Relaxed structures from a DFT study of CCHCHCHCHC adsorbed on Ru(10-15)

They can include metastable forms and reference structures, such as a clean host or a free molecule. Learned potentials proposed many of the starting structures, and made any amorphous part.

A slab (C6H4Ru80), relaxed in rev-vdW-DF2 with the first 40 atoms held:
90
Lattice="12.5651 0 0 -1.1695 10.7792 0 0 0 22.5" pbc="T T F"
Ru 6.883 0.747 6
Ru 6.591 3.442 6
Ru 6.299 6.136 6
Ru 6.006 8.831 6
Ru 0.308 0.034 6.134
Ru 0.016 2.728 6.134
Ru -0.276 5.423 6.134
Ru -0.569 8.118 6.134
Ru 4.544 1.856 6.804
Ru 4.252 4.551 6.804
Ru 3.96 7.246 6.804
Ru 3.667 9.941 6.804
Ru 10.535 1.143 6.937
Ru 10.242 3.838 6.937
Ru 9.95 6.533 6.937
Ru 9.657 9.227 6.937
Ru 2.498 0.271 7.607
Ru 2.205 2.966 7.607
Ru 1.913 5.661 7.607
Ru 1.621 8.355 7.607
Ru 8.196 2.252 7.741
Ru 7.903 4.947 7.741
Ru 7.611 7.642 7.741
Ru 7.318 10.337 7.741
Ru 0.159 1.381 8.411
Ru -0.134 4.075 8.411
Ru -0.426 6.77 8.411
Ru -0.718 9.465 8.411
Ru 6.149 0.667 8.544
Ru 5.857 3.362 8.544
Ru 5.564 6.057 8.544
Ru 5.272 8.752 8.544
Ru 10.385 2.49 9.214
Ru 10.092 5.185 9.214
Ru 9.8 7.88 9.214
Ru 9.508 10.574 9.214
Ru 3.81 1.777 9.348
Ru 3.518 4.471 9.348
Ru 3.225 7.166 9.348
Ru 2.933 9.861 9.348
Ru 8.325 0.893 9.998
Ru 8.041 3.605 10.009
Ru 7.749 6.288 10.009
Ru 7.446 8.997 9.997
Ru 1.764 0.191 10.118
Ru 1.472 2.888 10.115
Ru 1.179 5.581 10.125
Ru 0.892 8.274 10.117
Ru 6.004 2.014 10.801
Ru 5.694 4.709 10.8
Ru 5.422 7.405 10.803
Ru 5.139 10.1 10.808
Ru 11.992 1.309 10.943
Ru 11.117 9.376 10.943
Ru 11.672 3.982 10.966
Ru 11.377 6.697 10.966
Ru 3.934 0.428 11.637
Ru 3.639 3.125 11.639
Ru 3.341 5.816 11.64
Ru 3.059 8.506 11.64
Ru 9.631 2.453 11.71
Ru 9.328 5.102 11.734
Ru 9.056 7.754 11.71
Ru 8.784 10.494 11.827
Ru 1.605 1.546 12.336
Ru 1.292 4.238 12.34
Ru 0.998 6.917 12.341
Ru 0.729 9.61 12.336
Ru 7.234 3.546 12.479
Ru 6.949 6.173 12.479
Ru 7.528 0.851 12.607
Ru 6.657 8.869 12.608
Ru 11.869 2.625 13.133
Ru 11.617 5.349 13.1
Ru 11.28 8.066 13.132
Ru 11.181 10.757 13.146
C 9.451 1.108 13.235
Ru 5.303 1.94 13.235
Ru 5.005 4.633 13.236
Ru 4.721 7.325 13.237
C 8.59 9.026 13.235
Ru 4.433 10.025 13.233
C 10.251 1.457 14.38
C 9.446 8.85 14.38
C 11.219 0.574 15.008
H 9.91 2.305 14.995
H 9.29 7.949 14.993
C 10.205 9.918 15.008
H 11.797 1.054 15.805
H 10.872 9.571 15.804

A slab (C6H4Ru80), relaxed in rev-vdW-DF2 with the first 40 atoms held:
90
Lattice="12.5651 0 0 -1.1695 10.7792 0 0 0 22.5" pbc="T T F"
Ru 6.883 0.747 6
Ru 6.591 3.442 6
Ru 6.299 6.136 6
Ru 6.006 8.831 6
Ru 0.308 0.034 6.134
Ru 0.016 2.728 6.134
Ru -0.276 5.423 6.134
Ru -0.569 8.118 6.134
Ru 4.544 1.856 6.804
Ru 4.252 4.551 6.804
Ru 3.96 7.246 6.804
Ru 3.667 9.941 6.804
Ru 10.535 1.143 6.937
Ru 10.242 3.838 6.937
Ru 9.95 6.533 6.937
Ru 9.657 9.227 6.937
Ru 2.498 0.271 7.607
Ru 2.205 2.966 7.607
Ru 1.913 5.661 7.607
Ru 1.621 8.355 7.607
Ru 8.196 2.252 7.741
Ru 7.903 4.947 7.741
Ru 7.611 7.642 7.741
Ru 7.318 10.337 7.741
Ru 0.159 1.381 8.411
Ru -0.134 4.075 8.411
Ru -0.426 6.77 8.411
Ru -0.718 9.465 8.411
Ru 6.149 0.667 8.544
Ru 5.857 3.362 8.544
Ru 5.564 6.057 8.544
Ru 5.272 8.752 8.544
Ru 10.385 2.49 9.214
Ru 10.092 5.185 9.214
Ru 9.8 7.88 9.214
Ru 9.508 10.574 9.214
Ru 3.81 1.777 9.348
Ru 3.518 4.471 9.348
Ru 3.225 7.166 9.348
Ru 2.933 9.861 9.348
Ru 8.338 0.899 10.001
Ru 8.036 3.599 10.006
Ru 7.743 6.295 10.007
Ru 7.461 8.994 10.001
Ru 1.768 0.191 10.107
Ru 1.476 2.883 10.123
Ru 1.192 5.582 10.128
Ru 0.89 8.28 10.12
Ru 6.001 2.011 10.806
Ru 5.716 4.711 10.81
Ru 5.413 7.409 10.805
Ru 5.125 10.099 10.805
Ru 11.702 4.008 10.93
Ru 11.412 6.678 10.93
Ru 11.104 9.376 10.95
Ru 11.976 1.308 10.951
Ru 3.923 0.435 11.646
Ru 3.628 3.124 11.645
Ru 3.34 5.817 11.649
Ru 9.656 2.401 11.707
Ru 9.374 5.107 11.736
Ru 9.072 7.811 11.708
Ru 3.041 8.493 11.654
Ru 8.743 10.491 11.752
Ru 1.617 1.51 12.327
Ru 1.299 4.219 12.34
Ru 1.005 6.934 12.339
Ru 0.745 9.651 12.322
Ru 7.53 0.788 12.477
Ru 6.65 8.932 12.474
Ru 7.257 3.492 12.585
Ru 6.961 6.232 12.585
Ru 11.864 2.68 13.094
Ru 11.481 5.334 13.148
Ru 11.288 8.011 13.093
Ru 11.046 10.739 13.081
Ru 5.281 1.913 13.24
Ru 4.949 4.629 13.238
Ru 4.691 7.349 13.242
Ru 4.416 10.021 13.227
C 10.047 3.731 13.343
C 9.738 6.596 13.343
C 8.93 3.396 14.211
C 8.576 6.681 14.213
H 8.986 2.413 14.697
C 7.845 4.207 14.658
C 7.688 5.658 14.658
H 8.421 7.653 14.7
H 7.2 3.712 15.392
H 6.952 6.005 15.391
